Relaxed surfaces of Te4Li6Mg (Cmcm)

Miller indices refer to the conventional cell with roughly a = 9.2 Å, b = 12.9 Å, c = 9.2 Å. A slab's termination, or an adsorbate's site, needn't be the most stable one. Unless it was free, the lattice is the bulk crystal's, which may come from another functional.

A (011) slab (36 Li, 6 Mg and 24 Te atoms), relaxed in r2SCAN+rVV10:
66
Lattice="9.2154 0 0 0 15.8968 0 0 0 23.9177" pbc="T T F"
Li 2.417 6.602 7.339
Li 6.799 6.602 7.339
Mg 0 2.623 7.545
Li 0 10.568 7.474
Li 4.608 2.604 7.657
Li 2.398 14.544 7.651
Li 6.817 14.544 7.651
Te 0 5.314 7.855
Te 4.608 13.09 8.083
Te 2.267 1.355 8.15
Te 6.949 1.355 8.15
Te 4.608 5.27 8.226
Te 2.23 9.142 8.228
Te 6.985 9.142 8.228
Te 0 13.218 8.176
Li 2.366 11.801 9.027
Li 6.849 11.801 9.027
Mg 0 7.835 9.207
Li 4.608 8.021 9.166
Li 0 15.794 9.199
Li 2.283 4.067 9.278
Li 6.932 4.067 9.278
Mg 4.608 13.346 10.812
Li 2.33 1.278 10.963
Li 6.886 1.278 10.963
Li 0 13.169 11.001
Li 4.608 5.296 11.053
Li 2.281 9.323 11.073
Li 6.934 9.323 11.073
Te 2.373 11.997 11.891
Te 6.842 11.997 11.891
Te 0 0 11.959
Te 4.608 0 11.959
Te 2.373 3.9 12.026
Te 6.842 3.9 12.026
Te 0 7.948 11.959
Te 4.608 7.948 11.959
Li 2.281 6.573 12.844
Li 6.934 6.573 12.844
Li 0 2.728 12.917
Li 4.608 10.601 12.865
Li 2.33 14.618 12.955
Li 6.886 14.618 12.955
Mg 4.608 2.55 13.106
Li 2.283 11.83 14.64
Li 6.932 11.83 14.64
Li 0 0.103 14.718
Mg 0 8.061 14.711
Li 4.608 7.875 14.752
Li 2.366 4.095 14.89
Li 6.849 4.095 14.89
Te 0 2.678 15.741
Te 2.23 6.755 15.69
Te 6.985 6.755 15.69
Te 4.608 10.626 15.692
Te 4.608 2.807 15.835
Te 2.267 14.541 15.768
Te 6.949 14.541 15.768
Te 0 10.582 16.063
Li 2.398 1.353 16.267
Li 6.817 1.353 16.267
Li 4.608 13.293 16.261
Li 0 5.329 16.443
Mg 0 13.274 16.373
Li 2.417 9.295 16.579
Li 6.799 9.295 16.579

A (110) slab (24 Li, 4 Mg and 16 Te atoms), relaxed in r2SCAN+rVV10 with the first 22 atoms held:
44
Lattice="7.938 0 0 0 9.2511 0 0 0 27.4543" pbc="T T F"
Li 0.029 0.116 10.951
Mg 3.893 2.313 11.002
Li 0.029 4.509 10.951
Te 2.675 0 11.87
Te 6.523 2.313 11.879
Te 2.675 4.626 11.87
Te 6.764 6.938 11.862
Mg 1.456 6.938 12.739
Li 5.32 4.742 12.79
Li 5.32 9.135 12.79
Li 2.681 0.116 14.671
Li 6.694 2.313 14.664
Li 2.681 4.509 14.671
Li 6.66 6.938 14.688
Te 1.427 6.938 15.511
Te 5.349 0 15.622
Te 5.349 4.626 15.622
Te 1.333 2.313 15.733
Li 4.039 2.313 16.557
Li 0.079 4.742 16.574
Li 4.005 6.938 16.581
Li 0.079 9.135 16.574
Li 1.273 6.938 7.299
Li 5.315 4.628 7.372
Li 5.315 9.249 7.372
Li 1.305 2.313 7.531
Te 3.973 6.938 7.725
Te 0.005 4.631 8.138
Te 0.005 9.245 8.138
Te 3.958 2.313 8.189
Li 6.643 2.313 9.081
Li 2.704 4.886 9.082
Li 6.469 6.938 9.088
Li 2.704 8.991 9.082
Li 5.377 0.212 18.45
Mg 1.351 2.313 18.463
Li 5.377 4.414 18.45
Te 3.914 2.313 19.432
Te 4.244 6.938 19.36
Te 0.042 0.121 19.474
Te 0.042 4.504 19.474
Mg 6.953 6.938 19.534
Li 2.722 4.77 19.994
Li 2.722 9.106 19.994

A (001) slab (24 Li, 4 Mg and 16 Te atoms), relaxed in r2SCAN+rVV10 with the first 22 atoms held:
44
Lattice="7.938 0 0 -2.5888 7.504 0 0 0 30.6255" pbc="T T F"
Li 2.668 0.951 11.786
Li 5.32 4.672 11.786
Te 0 0 11.902
Te 2.675 3.752 11.902
Li 0.029 2.832 12.018
Li 2.681 6.553 12.018
Te 3.922 0.111 14.214
Li 6.627 0.934 14.214
Mg 3.893 2.883 14.214
Te 6.523 3.76 14.214
Li -1.244 6.546 14.214
Li 0.029 2.832 16.411
Li 2.681 6.553 16.411
Te 0 0 16.527
Te 2.675 3.752 16.527
Li 2.668 0.951 16.643
Li 5.32 4.672 16.643
Li 6.593 0.958 18.84
Te -1.174 3.744 18.84
Mg 1.456 4.621 18.84
Li -1.278 6.57 18.84
Te 1.427 7.393 18.84
Te 2.563 3.832 7.059
Li 0.061 2.687 7.292
Li 2.829 6.57 7.292
Te -2.534 7.465 7.331
Li 2.501 1.195 7.742
Li 5.035 4.75 7.742
Mg 1.506 4.585 9.486
Li 6.653 0.916 9.59
Te -1.171 3.722 9.59
Li -1.255 6.553 9.606
Te 1.448 7.397 9.59
Li 2.702 0.967 21.066
Li 5.316 4.634 21.066
Te 2.6 3.805 21.228
Te -2.565 7.487 21.174
Li -0.024 2.833 21.289
Li 2.664 6.603 21.289
Li -0.912 6.309 23.101
Mg 4.057 2.766 23.272
Li 6.557 0.984 23.359
Te 3.962 0.106 23.506
Te 6.542 3.724 23.506

A (121) slab (60 Li, 10 Mg and 40 Te atoms), relaxed in r2SCAN+rVV10 with the first 44 atoms held:
110
Lattice="13.0578 0 0 -0.0505 18.3746 0 0 0 25.993" pbc="T T F"
Te 3.22 2.314 11.753
Li 8.251 4.519 11.813
Li 4.974 9.119 11.807
Li 1.613 9.189 11.833
Te 9.813 11.565 11.816
Li 1.669 13.687 11.794
Mg 11.394 13.842 11.773
Li 11.45 18.287 11.788
Li 4.834 0.048 11.922
Te 9.749 2.17 11.899
Li 4.89 4.546 11.883
Li 1.53 4.616 11.909
Te 3.252 6.867 11.858
Te 9.781 6.867 11.858
Li 11.311 9.216 11.903
Li 4.865 13.763 11.853
Li 8.061 13.823 11.928
Te 3.227 16.055 11.858
Te 9.755 16.055 11.858
Li 1.588 18.347 11.862
Mg 8.117 18.267 11.943
Te 3.284 11.421 11.962
Li 1.722 2.251 14.104
Li 11.419 2.322 14.129
Te 6.561 4.698 14.113
Li 11.475 6.82 14.09
Li 1.613 6.895 14.15
Mg 8.142 6.975 14.069
Li 8.198 11.419 14.084
Te 12.975 13.821 14.05
Li 4.948 16.026 14.109
Te 0 0 14.155
Te 6.529 0 14.155
Li 8.059 2.348 14.2
Li 4.809 6.955 14.225
Te -0.025 9.187 14.155
Te 6.504 9.187 14.155
Mg 4.865 11.4 14.24
Li 11.394 11.48 14.159
Li 1.532 11.555 14.219
Te 6.446 13.677 14.196
Li 1.588 16.053 14.18
Li 11.286 16.123 14.206
Te 0.032 4.553 14.259
Te 9.469 16.03 6.989
Li 11.246 4.485 7.201
Te 9.737 2.233 7.29
Te 9.775 6.84 7.332
Te 9.768 11.471 7.34
Li 8.149 13.679 7.335
Li 8.138 18.31 7.336
Li 8.21 9.245 7.407
Li 11.268 9.232 7.414
Li 8.276 4.541 7.525
Li 11.036 18.129 7.548
Li 11.106 13.978 7.723
Te 0.132 4.619 9.254
Te 6.276 9.167 9.318
Li 8.342 15.904 9.425
Te 0.02 0.035 9.487
Li 11.494 11.436 9.519
Li 8.203 2.273 9.558
Li 11.259 2.339 9.56
Te 6.518 4.57 9.604
Mg 11.357 6.814 9.61
Te 12.985 9.04 9.588
Li 8.126 11.331 9.612
Te 0.035 13.665 9.593
Te 6.485 13.732 9.611
Li 1.55 6.937 9.707
Li 5.06 6.855 9.741
Li 8.063 7.083 9.659
Li 4.928 11.468 9.686
Te 6.478 18.327 9.661
Mg 1.367 2.298 9.765
Li 5.179 2.288 9.799
Li 5.084 15.992 9.804
Li 1.153 16.008 9.872
Mg 4.459 0.249 15.848
Li 4.571 4.504 16.003
Li 8.35 13.777 16.119
Li 4.472 13.858 16.217
Li 8.376 18.361 16.17
Li 8.345 4.624 16.299
Te 9.686 6.971 16.339
Te 9.766 2.307 16.449
Li 1.71 9.104 16.422
Li 8.173 9.242 16.392
Te 9.74 11.501 16.445
Li 11.476 13.726 16.429
Te 3.269 16.246 16.426
Li 11.446 0.088 16.466
Te 3.188 6.781 16.489
Li 11.457 9.145 16.493
Te 3.36 11.446 16.524
Te 9.697 16.059 16.496
Li 1.423 0.118 16.587
Te 3.1 2.338 16.62
Li 11.356 4.769 16.616
Mg 1.43 4.612 16.692
Mg 1.186 11.771 18.035
Li 1.47 16.049 18.531
Mg 11.447 16.137 18.521
Li 11.78 2.378 18.555
Li 1.211 7.012 18.656
Te 0.022 9.463 18.699
Li 11.23 11.439 18.744
Te 12.879 4.756 18.835
Te 12.94 18.298 18.848
Te 12.794 13.836 19.027

A (121) slab (60 Li, 10 Mg and 40 Te atoms), relaxed in r2SCAN+rVV10:
110
Lattice="13.0578 0 0 -0.0505 18.3746 0 0 0 23.7156" pbc="T T F"
Te 9.486 16.042 6.939
Te 3.53 11.421 6.957
Te 3.389 2.16 7.203
Te 3.252 6.982 7.226
Li 8.088 18.346 7.224
Te 9.807 2.206 7.306
Li 11.428 4.397 7.254
Te 9.845 6.803 7.336
Te 9.865 11.467 7.282
Li 4.996 13.825 7.251
Te 3.139 15.735 7.323
Li 11.296 9.17 7.402
Li 8.327 13.703 7.388
Li 2.094 18.222 7.423
Li 4.4 4.546 7.545
Li 8.361 4.464 7.503
Mg 4.797 9.102 7.549
Li 8.473 9.188 7.548
Li 11.143 14.023 7.506
Li 1.807 9.296 7.618
Li 11.041 18.116 7.674
Mg 2.106 13.396 8.136
Mg 1.763 2.344 9.346
Li 4.958 2.118 9.403
Li 8.323 16.016 9.392
Te 0.106 0.072 9.495
Li 8.184 2.205 9.519
Te 6.499 4.544 9.545
Te 0.032 4.557 9.503
Li 1.703 6.787 9.491
Li 11.441 11.423 9.544
Te 6.535 13.746 9.538
Li 4.82 16.057 9.495
Li 11.378 2.321 9.594
Mg 11.42 6.737 9.633
Li 4.87 6.804 9.594
Li 8.118 6.839 9.614
Te 12.988 9.066 9.588
Te 6.594 9.177 9.55
Li 4.908 11.513 9.591
Li 8.247 11.508 9.574
Te 12.957 13.78 9.591
Li 1.508 16.111 9.601
Te 6.527 18.265 9.606
Li 4.858 0.018 11.83
Te 3.203 2.294 11.83
Li 8.265 4.493 11.785
Li 1.543 4.589 11.849
Li 1.625 9.225 11.835
Mg 8.133 18.277 11.835
Li 11.468 18.259 11.757
Te 9.764 2.165 11.864
Li 4.879 4.51 11.88
Te 3.252 6.867 11.858
Te 9.781 6.867 11.858
Li 4.961 9.146 11.866
Li 11.297 9.242 11.93
Te 3.301 11.441 11.885
Te 9.797 11.57 11.852
Li 1.645 13.717 11.886
Li 4.875 13.765 11.86
Mg 11.378 13.833 11.881
Te 3.227 16.055 11.858
Te 9.755 16.055 11.858
Li 1.578 18.344 11.855
Li 8.043 13.851 11.959
Li 1.595 2.222 14.125
Li 11.315 2.227 14.141
Te 6.573 4.669 14.128
Li 1.633 6.931 14.121
Li 11.443 6.896 14.102
Mg 8.141 6.998 14.082
Li 8.183 11.414 14.122
Te 12.983 13.845 14.11
Li 4.946 15.998 14.114
Te 6.554 18.329 14.125
Li 8.121 2.312 14.171
Te 12.967 4.558 14.165
Li 4.801 6.948 14.225
Te 0.005 9.191 14.17
Te 6.472 9.178 14.212
Li 11.378 11.53 14.197
Te 6.398 13.663 14.22
Li 1.634 16.052 14.22
Te 12.976 18.364 14.178
Li 1.546 11.617 14.312
Li 11.188 16.093 14.324
Mg 4.741 11.391 14.37
Mg 4.398 0.339 15.579
Li 8.47 13.994 16.042
Li 4.697 4.439 16.098
Li 11.088 4.547 16.168
Mg 1.707 4.633 16.166
Li 2.104 9.189 16.17
Li 11.2 9.271 16.213
Li 8.368 18.087 16.209
Li 11.235 0.032 16.328
Li 8.265 4.565 16.314
Li 4.359 13.888 16.293
Te 9.696 2.268 16.433
Te 9.717 6.932 16.379
Te 9.754 11.529 16.409
Te 3.314 16.374 16.392
Te 3.251 6.753 16.489
Li 8.133 9.338 16.461
Te 3.115 11.575 16.512
Li 11.423 13.763 16.492
Li 1.457 18.285 16.464
Te 2.974 2.314 16.759
Te 10.025 16.067 16.777

A (001) slab (48 Li, 8 Mg and 32 Te atoms), relaxed in r2SCAN+rVV10:
88
Lattice="9.2154 0 0 0 12.9276 0 0 0 32.8222" pbc="T T F"
Te 0 6.676 6.735
Te 0 12.652 7.111
Li 1.718 10.713 7.203
Li 7.498 10.713 7.203
Li 1.62 4.831 7.542
Li 7.596 4.831 7.542
Li 0 1.414 9.213
Mg 0 7.843 9.178
Te 2.365 3.129 9.465
Te 6.85 3.129 9.465
Li 0 11.329 9.504
Mg 4.608 1.628 9.568
Te 2.211 9.539 9.554
Te 7.004 9.539 9.554
Li 4.608 4.689 9.803
Li 4.608 8.486 9.925
Li 2.278 4.82 11.713
Li 6.938 4.82 11.713
Te 0 6.361 11.66
Li 2.259 11.285 11.66
Li 6.957 11.285 11.66
Te 4.608 12.882 11.687
Te 0 0.03 11.817
Te 4.608 6.467 11.823
Li 2.288 1.608 11.918
Li 6.927 1.608 11.918
Li 2.158 8.064 11.911
Li 7.058 8.064 11.911
Li 0 1.612 14.117
Te 2.242 3.328 14.113
Te 6.973 3.328 14.113
Li 4.608 4.8 14.129
Mg 0 4.983 14.058
Li 4.608 8.092 14.109
Te 2.367 9.805 14.104
Te 6.848 9.805 14.104
Li 0 11.291 14.099
Mg 4.608 11.438 14.083
Li 2.325 1.614 16.305
Li 6.89 1.614 16.305
Li 2.287 8.09 16.299
Li 6.928 8.09 16.299
Te 0 6.468 16.406
Te 4.608 6.467 16.403
Te 0 12.924 16.419
Te 4.608 12.924 16.416
Li 2.282 4.85 16.518
Li 6.933 4.85 16.518
Li 2.321 11.302 16.523
Li 6.895 11.302 16.523
Li 0 1.664 18.693
Te 2.365 3.136 18.709
Te 6.85 3.136 18.709
Li 4.608 4.851 18.705
Mg 0 7.954 18.739
Li 4.608 8.1 18.723
Te 2.24 9.587 18.718
Te 6.975 9.587 18.718
Li 0 11.3 18.713
Mg 4.608 1.481 18.764
Li 2.319 4.855 20.904
Li 6.896 4.855 20.904
Li 2.45 11.328 20.911
Li 6.766 11.328 20.911
Te 4.608 6.434 21.005
Te 0 12.924 20.999
Li 2.33 1.644 21.109
Li 6.885 1.644 21.109
Te 0 6.509 21.135
Te 4.608 0.103 21.162
Li 2.349 8.107 21.162
Li 6.866 8.107 21.162
Li 0 10.906 22.897
Li 0 1.775 23.02
Mg 0 4.835 23.254
Li 4.608 8.063 23.318
Te 2.397 9.853 23.268
Te 6.819 9.853 23.268
Te 2.242 3.335 23.357
Te 6.973 3.335 23.357
Li 4.608 5.05 23.609
Mg 4.608 11.548 23.644
Li 2.988 1.633 25.28
Li 6.227 1.633 25.28
Li 2.89 8.678 25.62
Li 6.325 8.678 25.62
Te 4.608 6.739 25.711
Te 4.608 12.716 26.087

A (110) slab (36 Li, 6 Mg and 24 Te atoms), relaxed in r2SCAN+rVV10 with the first 29 atoms held:
66
Lattice="7.938 0 0 0 9.2511 0 0 0 34.9583" pbc="T T F"
Mg 1.456 6.938 12.739
Li 5.32 4.742 12.79
Li 5.32 9.135 12.79
Li 2.681 0.116 14.671
Li 6.694 2.313 14.664
Li 2.681 4.509 14.671
Li 6.66 6.938 14.688
Te 1.427 6.938 15.511
Te 5.349 0 15.622
Te 5.349 4.626 15.622
Te 1.333 2.313 15.733
Li 4.039 2.313 16.557
Li 0.079 4.742 16.574
Li 4.005 6.938 16.581
Li 0.079 9.135 16.574
Li 5.378 0.116 18.454
Mg 1.304 2.313 18.506
Li 5.378 4.509 18.454
Te 0.086 0 19.374
Te 3.935 2.313 19.383
Te 0.086 4.626 19.374
Te 4.175 6.938 19.366
Mg 6.805 6.938 20.243
Li 2.731 4.742 20.294
Li 2.731 9.135 20.294
Li 0.093 0.116 22.175
Li 4.105 2.313 22.168
Li 0.093 4.509 22.175
Li 4.071 6.938 22.192
Li 1.266 6.938 7.296
Li 5.312 4.63 7.36
Li 5.312 9.247 7.36
Li 1.3 2.313 7.522
Te 3.969 6.938 7.721
Te 0 4.632 8.136
Te 0 9.245 8.136
Te 3.955 2.313 8.167
Li 6.637 2.313 9.079
Li 2.701 4.887 9.078
Li 6.46 6.938 9.096
Li 2.701 8.99 9.078
Li 0.027 0.11 10.941
Li 0.027 4.515 10.941
Mg 3.888 2.313 10.973
Te 2.678 0.004 11.866
Te 6.51 2.313 11.878
Te 2.678 4.621 11.866
Te 6.759 6.938 11.875
Te 6.765 6.938 23.038
Te 2.766 0.002 23.122
Te 2.766 4.623 23.122
Te 6.685 2.313 23.151
Li 1.44 2.313 24.067
Li 5.431 4.702 24.108
Li 1.427 6.938 24.105
Li 5.431 9.174 24.108
Li 2.785 0.212 25.949
Mg 6.7 2.313 25.899
Li 2.785 4.414 25.949
Te 1.311 2.313 26.909
Te 1.675 6.938 26.871
Te 5.389 0.141 26.974
Te 5.389 4.484 26.974
Mg 4.392 6.938 26.971
Li 0.131 4.771 27.488
Li 0.131 9.106 27.488

A (011) slab (60 Li, 10 Mg and 40 Te atoms), relaxed in r2SCAN+rVV10 with the first 40 atoms held:
110
Lattice="9.2154 0 0 0 15.8968 0 0 0 31.4409" pbc="T T F"
Te 2.367 3.891 12.019
Te 6.848 3.891 12.019
Li 2.285 6.563 12.807
Li 6.931 6.563 12.807
Li 0 2.689 12.879
Li 4.608 10.603 12.903
Mg 4.608 2.563 12.969
Li 2.323 14.647 12.996
Li 6.892 14.647 12.996
Mg 0 8.077 14.71
Li 2.285 11.89 14.683
Li 6.931 11.89 14.683
Li 0 0.037 14.776
Li 4.608 7.952 14.801
Li 2.323 4.077 14.872
Li 6.892 4.077 14.872
Te 0 2.692 15.72
Te 4.608 2.692 15.72
Te 2.241 6.749 15.661
Te 6.975 6.749 15.661
Te 0 10.64 15.72
Te 4.608 10.64 15.72
Te 2.241 14.531 15.78
Te 6.975 14.531 15.78
Li 2.323 1.307 16.569
Li 6.892 1.307 16.569
Li 4.608 13.329 16.64
Li 0 5.347 16.665
Mg 0 13.203 16.73
Li 2.285 9.39 16.758
Li 6.931 9.39 16.758
Li 2.323 6.634 18.445
Li 6.892 6.634 18.445
Mg 4.608 2.821 18.472
Li 4.608 10.677 18.538
Li 0 2.695 18.562
Li 2.285 14.717 18.634
Li 6.931 14.717 18.634
Te 2.367 1.493 19.422
Te 6.848 1.493 19.422
Li 2.419 6.614 7.333
Li 6.796 6.614 7.333
Mg 0 2.618 7.529
Li 0 10.572 7.48
Li 4.608 2.606 7.658
Li 2.397 14.536 7.653
Li 6.819 14.536 7.653
Te 0 5.31 7.836
Te 2.267 1.353 8.143
Te 6.949 1.353 8.143
Te 4.608 13.09 8.076
Te 4.608 5.275 8.228
Te 2.228 9.145 8.242
Te 6.987 9.145 8.242
Te 0 13.22 8.188
Li 2.37 11.809 9.05
Li 6.845 11.809 9.05
Mg 0 7.828 9.204
Li 4.608 8.044 9.182
Li 0 15.787 9.207
Li 2.279 4.063 9.254
Li 6.936 4.063 9.254
Mg 4.608 13.333 10.81
Li 2.32 1.249 10.948
Li 6.896 1.249 10.948
Li 4.608 5.321 11.037
Li 0 13.155 11.028
Li 2.264 9.341 11.1
Li 6.952 9.341 11.1
Te 4.608 0.001 11.944
Te 0 7.893 11.95
Te 2.383 12.013 11.903
Te 6.832 12.013 11.903
Te 0 0.003 11.974
Te 4.608 7.951 11.979
Te 0 5.38 19.467
Te 4.608 5.383 19.497
Te 2.383 9.267 19.538
Te 6.832 9.267 19.538
Te 4.608 13.329 19.462
Te 0 13.388 19.491
Li 2.264 11.939 20.341
Li 6.952 11.939 20.341
Li 4.608 0.062 20.404
Li 0 8.126 20.413
Li 2.32 4.135 20.493
Li 6.896 4.135 20.493
Mg 4.608 7.948 20.631
Li 2.279 1.321 22.186
Li 6.936 1.321 22.186
Li 0 5.494 22.234
Mg 0 13.453 22.237
Li 4.608 13.237 22.259
Li 2.37 9.471 22.391
Li 6.845 9.471 22.391
Te 4.608 0.109 23.213
Te 2.228 12.135 23.199
Te 6.987 12.135 23.199
Te 2.267 4.03 23.298
Te 6.949 4.03 23.298
Te 0 8.061 23.253
Te 4.608 8.191 23.365
Te 0 0.074 23.605
Li 4.608 2.778 23.783
Li 2.397 6.745 23.788
Li 6.819 6.745 23.788
Mg 0 2.766 23.912
Li 0 10.709 23.961
Li 2.419 14.667 24.107
Li 6.796 14.667 24.107
